Relaxed structures: I4/mcm Zr2Si(001) on P63/mmc Hf2S(10-12)

2 cells of Zr2Si(001) on 2 of Hf2S(10-12), with [100] along [1-210]; the film is strained by +1.7% and −1.2% in the plane and +0.0% along its normal. The learned potential PET-MAD placed the film on the substrate, for up to three pairs of terminations. DFT then relaxed up to 6 Å on each side of the interface, with the rest of the substrate held and the rest of the film rigid, and the same atoms of each slab alone.

The interface (40 Hf, 20 S, 20 Si and 40 Zr atoms), relaxed in r2SCAN+rVV10:
120
Lattice="6.7315 0 0 0 13.0809 0 0 0 38.4" pbc="T T F"
S 1.677 4.039 6.739
S 5.043 4.039 6.739
S 3.362 10.498 6.71
S 6.728 10.498 6.71
Hf 1.678 8.577 6.824
Hf 5.043 8.577 6.824
Hf 3.355 6.025 6.961
Hf 6.721 6.025 6.961
Hf 0.004 12.85 7.834
Hf 3.369 12.85 7.834
Hf 3.361 2.857 8.323
Hf 6.726 2.857 8.323
Hf 0 9.836 9.304
Hf 3.365 9.836 9.304
S 3.363 5.26 9.415
S 6.729 5.26 9.415
S 1.686 11.792 9.427
S 5.051 11.792 9.427
Hf 1.679 7.279 9.509
Hf 5.045 7.279 9.509
Hf 1.682 1.175 10.293
Hf 5.048 1.175 10.293
Hf 1.681 4.119 11.038
Hf 5.047 4.119 11.038
Hf 1.683 11.1 11.921
Hf 5.049 11.1 11.921
S 0 0.023 12.009
S 3.366 0.023 12.009
S 1.683 6.563 12.009
S 5.049 6.563 12.009
Hf 0 8.567 12.097
Hf 3.366 8.567 12.097
Hf 0 2.459 12.967
Hf 3.366 2.459 12.967
Hf 3.368 5.399 13.682
Hf 6.727 5.397 13.712
Hf 0 12.416 14.541
S 3.348 7.901 14.555
S 6.72 7.888 14.562
Hf 3.363 12.412 14.56
S 1.69 1.329 14.661
S 5.051 1.332 14.659
Hf 1.675 9.892 14.685
Hf 5.039 9.901 14.691
Hf 1.713 3.712 15.674
Hf 5.023 3.697 15.701
Hf 1.678 6.748 16.145
Hf 5.009 6.76 16.116
Hf 1.762 0.589 17.19
Hf 5.128 0.581 17.161
S 1.655 9.206 17.189
S 5.016 9.277 17.194
Hf 0.044 11.174 17.346
Hf 3.337 11.186 17.426
S 0.074 2.536 17.516
S 3.439 2.535 17.591
Hf 6.674 5.072 17.895
Hf 3.368 5.082 18.04
Hf 3.329 7.946 18.581
Hf 6.639 7.916 18.551
Zr 5.197 3.082 19.671
Zr 1.828 2.617 19.809
Zr 4.063 0.2 19.981
Zr 1.797 9.679 20.023
Zr 5.254 10.273 20.024
Zr 0.794 12.559 19.992
Zr 1.356 6.038 20.236
Zr 4.855 6.359 20.314
Si 6.481 1.493 21.436
Si 3.217 4.503 21.366
Si 6.613 8.128 21.385
Si 3.134 11.325 21.56
Zr 2.041 0.469 22.738
Zr 0.854 3.734 22.707
Zr 4.22 9.019 22.711
Zr 5.42 12.336 22.734
Zr 4.208 2.455 22.77
Zr 2.123 6.981 22.817
Zr 0.813 10.304 22.812
Zr 5.457 5.772 22.891
Si 6.511 1.493 24.078
Si 3.139 4.696 24.099
Si 6.525 8.043 24.102
Si 3.148 11.286 24.078
Zr 4.214 0.449 25.381
Zr 2.077 2.503 25.384
Zr 5.444 3.719 25.383
Zr 0.852 5.772 25.386
Zr 4.214 6.99 25.381
Zr 2.077 9.044 25.384
Zr 5.444 10.259 25.383
Zr 0.852 12.312 25.386
Si 6.512 1.475 26.704
Si 3.148 4.745 26.706
Si 6.512 8.015 26.704
Si 3.148 11.286 26.706
Zr 2.081 0.458 28.04
Zr 4.215 2.491 28.042
Zr 0.847 3.73 28.04
Zr 5.445 5.763 28.039
Zr 2.081 6.999 28.04
Zr 4.215 9.032 28.042
Zr 0.847 10.271 28.04
Zr 5.445 12.303 28.039
Si 6.513 1.475 29.319
Si 3.146 4.748 29.318
Si 6.513 8.015 29.319
Si 3.146 11.288 29.318
Zr 4.273 0.404 30.668
Zr 2.017 2.55 30.667
Zr 5.385 3.674 30.663
Zr 0.911 5.819 30.669
Zr 4.273 6.945 30.668
Zr 2.017 9.09 30.667
Zr 5.385 10.214 30.663
Zr 0.911 12.36 30.669
Si 6.511 1.478 31.762
Si 3.147 4.747 31.764
Si 6.511 8.018 31.762
Si 3.147 11.288 31.764

The strained slab of I4/mcm Zr2Si(001) alone (20 Si and 40 Zr atoms), relaxed in r2SCAN+rVV10:
60
Lattice="6.7315 0 0 0 13.0809 0 0 0 25.6" pbc="T T F"
Zr 4.233 0.456 7.002
Zr 2.076 2.524 7.002
Zr 5.444 3.726 7.002
Zr 0.868 5.795 7.001
Zr 4.233 6.997 7.002
Zr 2.076 9.065 7.002
Zr 5.444 10.267 7.002
Zr 0.868 12.335 7.001
Si 6.521 1.49 8.193
Si 3.155 4.76 8.193
Si 6.521 8.03 8.193
Si 3.155 11.301 8.193
Zr 2.074 0.459 9.523
Zr 4.236 2.521 9.523
Zr 0.87 3.729 9.523
Zr 5.44 5.791 9.523
Zr 2.074 6.999 9.523
Zr 4.236 9.062 9.523
Zr 0.87 10.269 9.523
Zr 5.44 12.332 9.522
Si 6.521 1.489 10.878
Si 3.155 4.76 10.877
Si 6.521 8.03 10.878
Si 3.155 11.3 10.877
Zr 4.222 0.464 12.195
Zr 2.085 2.518 12.198
Zr 5.452 3.733 12.198
Zr 0.86 5.786 12.2
Zr 4.222 7.004 12.195
Zr 2.085 9.059 12.198
Zr 5.452 10.274 12.198
Zr 0.86 12.327 12.2
Si 6.52 1.489 13.518
Si 3.156 4.76 13.52
Si 6.52 8.03 13.518
Si 3.156 11.3 13.52
Zr 2.089 0.473 14.854
Zr 4.223 2.506 14.857
Zr 0.855 3.745 14.854
Zr 5.453 5.778 14.854
Zr 2.089 7.013 14.854
Zr 4.223 9.046 14.857
Zr 0.855 10.285 14.854
Zr 5.453 12.318 14.854
Si 6.521 1.49 16.134
Si 3.154 4.762 16.133
Si 6.521 8.03 16.134
Si 3.154 11.303 16.133
Zr 4.281 0.419 17.482
Zr 2.025 2.564 17.481
Zr 5.393 3.688 17.478
Zr 0.919 5.834 17.483
Zr 4.281 6.959 17.482
Zr 2.025 9.105 17.481
Zr 5.393 10.229 17.478
Zr 0.919 12.374 17.483
Si 6.519 1.493 18.576
Si 3.155 4.762 18.578
Si 6.519 8.033 18.576
Si 3.155 11.303 18.578

The interface (40 Hf, 20 S, 20 Si and 40 Zr atoms), relaxed in r2SCAN+rVV10:
120
Lattice="6.7315 0 0 0 13.0809 0 0 0 38.4" pbc="T T F"
S 1.677 4.039 6.918
S 5.043 4.039 6.918
S 3.362 10.498 6.889
S 6.728 10.498 6.889
Hf 1.678 8.577 7.003
Hf 5.043 8.577 7.003
Hf 3.355 6.025 7.14
Hf 6.721 6.025 7.14
Hf 0.004 12.85 8.013
Hf 3.369 12.85 8.013
Hf 3.361 2.857 8.502
Hf 6.726 2.857 8.502
Hf 0 9.836 9.483
Hf 3.365 9.836 9.483
S 3.363 5.26 9.594
S 6.729 5.26 9.594
S 1.686 11.792 9.605
S 5.051 11.792 9.605
Hf 1.679 7.279 9.688
Hf 5.045 7.279 9.688
Hf 1.682 1.175 10.472
Hf 5.048 1.175 10.472
Hf 1.681 4.119 11.217
Hf 5.047 4.119 11.217
Hf 1.683 11.1 12.1
Hf 5.049 11.1 12.1
S 0 0.023 12.188
S 3.366 0.023 12.188
S 1.683 6.563 12.188
S 5.049 6.563 12.188
Hf 0 8.567 12.276
Hf 3.366 8.567 12.276
Hf 0 2.459 13.145
Hf 3.366 2.459 13.145
Hf 3.357 5.434 13.826
Hf 6.724 5.441 13.815
S 1.678 1.316 14.799
S 0.068 7.9 14.76
S 3.397 7.89 14.751
Hf 0.006 12.435 14.805
Hf 3.382 12.435 14.806
S 5.051 1.307 14.875
Hf 1.728 9.928 14.904
Hf 5.095 9.916 14.877
Hf 1.629 3.757 15.705
Hf 5.021 3.752 15.707
Hf 5.1 6.749 16.343
Hf 1.742 6.709 16.407
S 3.278 2.603 17.319
S 6.698 2.767 17.322
S 1.949 9.222 17.319
S 5.187 9.265 17.283
Hf 1.576 0.758 17.367
Hf 5.032 0.778 17.55
Hf 3.416 11.208 17.848
Hf 6.697 11.309 17.927
Hf 3.342 4.872 18.254
Hf 6.515 5.122 18.396
Hf 3.728 7.734 18.759
Hf 0.317 8.256 18.805
Si 1.804 12.588 19.662
Si 5.203 3.146 19.843
Si 1.741 6.318 19.912
Si 5.126 9.676 20.006
Zr 6.359 0.825 20.797
Zr 2.933 1.933 20.891
Zr 4.129 11.875 21.046
Zr 0.681 10.57 21.121
Zr 0.777 4.046 21.186
Zr 3.998 5.275 21.174
Zr 6.118 7.302 21.258
Zr 2.771 8.588 21.282
Si 1.807 12.852 22.345
Si 5.163 3.001 22.353
Si 1.752 6.298 22.48
Si 5.132 9.637 22.479
Zr 4.074 0.791 23.669
Zr 0.71 1.988 23.655
Zr 2.854 4.027 23.725
Zr 6.203 5.256 23.748
Zr 2.841 10.637 23.736
Zr 6.229 11.86 23.705
Zr 4.058 7.339 23.762
Zr 0.692 8.564 23.778
Si 5.143 3.038 25.047
Si 1.775 6.307 25.045
Si 5.143 9.578 25.047
Si 1.775 12.848 25.045
Zr 6.212 0.794 26.37
Zr 2.843 2.011 26.364
Zr 0.706 4.066 26.368
Zr 4.073 5.281 26.367
Zr 6.212 7.334 26.37
Zr 2.843 8.552 26.364
Zr 0.706 10.606 26.368
Zr 4.073 11.821 26.367
Si 5.142 3.038 27.7
Si 1.777 6.308 27.701
Si 5.142 9.578 27.7
Si 1.777 12.848 27.701
Zr 4.058 0.803 29.045
Zr 0.692 2.002 29.046
Zr 2.862 4.074 29.047
Zr 6.226 5.274 29.047
Zr 4.058 7.344 29.045
Zr 0.692 8.543 29.046
Zr 2.862 10.614 29.047
Zr 6.226 11.815 29.047
Si 5.141 3.038 30.327
Si 1.775 6.309 30.325
Si 5.141 9.578 30.327
Si 1.775 12.85 30.325
Zr 6.212 0.791 31.545
Zr 2.837 2.017 31.542
Zr 0.706 4.064 31.542
Zr 4.073 5.288 31.543
Zr 6.212 7.331 31.545
Zr 2.837 8.557 31.542
Zr 0.706 10.604 31.542
Zr 4.073 11.829 31.543

The strained slab of I4/mcm Zr2Si(001) alone (20 Si and 40 Zr atoms), relaxed in r2SCAN+rVV10:
60
Lattice="6.7315 0 0 0 13.0809 0 0 0 25.6" pbc="T T F"
Si 5.138 3.083 7.011
Si 1.772 6.354 7.011
Si 5.138 9.624 7.011
Si 1.772 12.894 7.01
Zr 6.261 0.879 8.124
Zr 2.896 2.017 8.124
Zr 0.649 4.15 8.123
Zr 4.014 5.287 8.123
Zr 6.261 7.42 8.124
Zr 2.896 8.558 8.124
Zr 0.649 10.69 8.124
Zr 4.014 11.828 8.123
Si 5.138 3.084 9.445
Si 1.772 6.354 9.445
Si 5.138 9.624 9.445
Si 1.772 12.894 9.445
Zr 4.071 0.831 10.741
Zr 0.705 2.066 10.741
Zr 2.841 4.101 10.741
Zr 6.206 5.337 10.741
Zr 4.071 7.371 10.741
Zr 0.705 8.607 10.74
Zr 2.841 10.642 10.741
Zr 6.206 11.877 10.741
Si 5.139 3.083 12.078
Si 1.772 6.353 12.076
Si 5.139 9.624 12.078
Si 1.772 12.893 12.076
Zr 6.209 0.839 13.4
Zr 2.84 2.057 13.395
Zr 0.703 4.112 13.398
Zr 4.07 5.327 13.397
Zr 6.209 7.38 13.4
Zr 2.84 8.598 13.395
Zr 0.703 10.652 13.398
Zr 4.07 11.867 13.397
Si 5.139 3.083 14.731
Si 1.774 6.353 14.732
Si 5.139 9.624 14.731
Si 1.774 12.894 14.732
Zr 4.054 0.849 16.076
Zr 0.688 2.048 16.076
Zr 2.859 4.12 16.078
Zr 6.222 5.32 16.078
Zr 4.054 7.39 16.076
Zr 0.688 8.588 16.076
Zr 2.859 10.66 16.078
Zr 6.222 11.861 16.078
Si 5.138 3.084 17.357
Si 1.772 6.355 17.355
Si 5.138 9.624 17.357
Si 1.772 12.896 17.355
Zr 6.208 0.836 18.576
Zr 2.834 2.063 18.572
Zr 0.702 4.11 18.573
Zr 4.069 5.334 18.574
Zr 6.208 7.377 18.576
Zr 2.834 8.603 18.572
Zr 0.702 10.65 18.573
Zr 4.069 11.875 18.574

The interface (40 Hf, 20 S, 20 Si and 40 Zr atoms), relaxed in r2SCAN+rVV10:
120
Lattice="6.7315 0 0 0 13.0809 0 0 0 38.4" pbc="T T F"
Hf 1.685 1.569 6.569
Hf 5.051 1.569 6.569
S 1.677 4.038 7.146
S 5.042 4.038 7.146
S 3.363 10.472 7.196
S 6.729 10.472 7.196
Hf 1.678 8.589 7.301
Hf 5.044 8.589 7.301
Hf 3.357 6.069 7.455
Hf 6.723 6.069 7.455
Hf 0 12.882 8.216
Hf 3.365 12.882 8.216
Hf 3.362 2.887 8.884
Hf 6.728 2.887 8.884
Hf 3.364 9.801 9.778
Hf 6.73 9.801 9.778
S 3.364 5.278 9.893
S 6.73 5.278 9.893
S 1.682 11.785 9.895
S 5.048 11.785 9.895
Hf 1.68 7.27 9.996
Hf 5.046 7.27 9.996
Hf 1.682 1.167 10.785
Hf 5.047 1.167 10.785
Hf 1.683 4.127 11.528
Hf 5.049 4.127 11.528
Hf 1.683 11.1 12.398
Hf 5.049 11.1 12.398
S 0 0.023 12.486
S 3.366 0.023 12.486
S 1.683 6.563 12.486
S 5.049 6.563 12.486
Hf 0 8.567 12.574
Hf 3.366 8.567 12.574
Hf 3.359 2.461 13.421
Hf 6.728 2.461 13.424
Hf 0.003 5.431 14.183
Hf 3.375 5.43 14.186
S 5.036 1.308 15.031
Hf 3.358 12.371 15.015
Hf 6.728 12.38 14.957
S 1.677 1.282 15.069
S 3.382 7.862 15.107
S 6.728 7.871 15.114
Hf 1.691 9.86 15.226
Hf 5.043 9.856 15.189
Hf 1.686 3.69 16.017
Hf 5.04 3.708 16.046
Hf 1.712 6.829 16.757
Hf 5.065 6.766 16.866
Hf 5.03 0.584 17.517
Hf 1.57 0.514 17.603
Hf 6.679 11.115 17.643
S 6.721 2.593 17.655
S 4.995 9.166 17.72
S 3.31 2.466 17.754
Hf 3.42 11.154 17.812
S 1.664 9.203 18.047
Hf 3.324 4.929 18.384
Hf 0.248 5.088 18.448
Zr 2.97 7.701 19.888
Zr 6.363 8.746 19.926
Zr 3.127 1.201 20.247
Zr 6.45 2.368 20.187
Zr 1.727 11.065 20.245
Zr 5.34 12.274 20.217
Zr 5.195 5.733 20.489
Zr 1.87 4.402 20.683
Si 4.109 9.961 21.296
Si 0.795 6.773 21.507
Si 0.832 0.209 21.569
Si 4.225 3.389 21.585
Zr 5.217 7.782 22.775
Zr 1.871 8.963 22.764
Zr 6.424 10.971 22.784
Zr 3.095 12.193 22.805
Zr 5.236 1.169 22.866
Zr 1.88 2.388 22.908
Zr 6.44 4.478 22.902
Zr 3.082 5.705 22.884
Si 0.789 0.134 24.154
Si 4.165 3.424 24.19
Si 0.784 6.749 24.162
Si 4.143 9.963 24.172
Zr 3.083 1.19 25.479
Zr 6.45 2.405 25.478
Zr 1.858 4.459 25.481
Zr 5.22 5.676 25.476
Zr 3.083 7.731 25.479
Zr 6.45 8.946 25.478
Zr 1.858 10.999 25.481
Zr 5.22 12.217 25.476
Si 0.786 0.162 26.799
Si 4.154 3.433 26.801
Si 0.786 6.702 26.799
Si 4.154 9.973 26.801
Zr 5.221 1.179 28.138
Zr 1.853 2.417 28.135
Zr 6.451 4.45 28.134
Zr 3.086 5.686 28.135
Zr 5.221 7.719 28.138
Zr 1.853 8.958 28.135
Zr 6.451 10.99 28.134
Zr 3.086 12.226 28.135
Si 0.787 0.162 29.414
Si 4.152 3.435 29.414
Si 0.787 6.702 29.414
Si 4.152 9.975 29.414
Zr 3.022 1.237 30.762
Zr 6.391 2.361 30.759
Zr 1.917 4.506 30.764
Zr 5.278 5.632 30.763
Zr 3.022 7.777 30.762
Zr 6.391 8.901 30.759
Zr 1.917 11.047 30.764
Zr 5.278 12.172 30.763
Si 0.785 0.165 31.857
Si 4.152 3.434 31.859
Si 0.785 6.705 31.857
Si 4.152 9.975 31.859
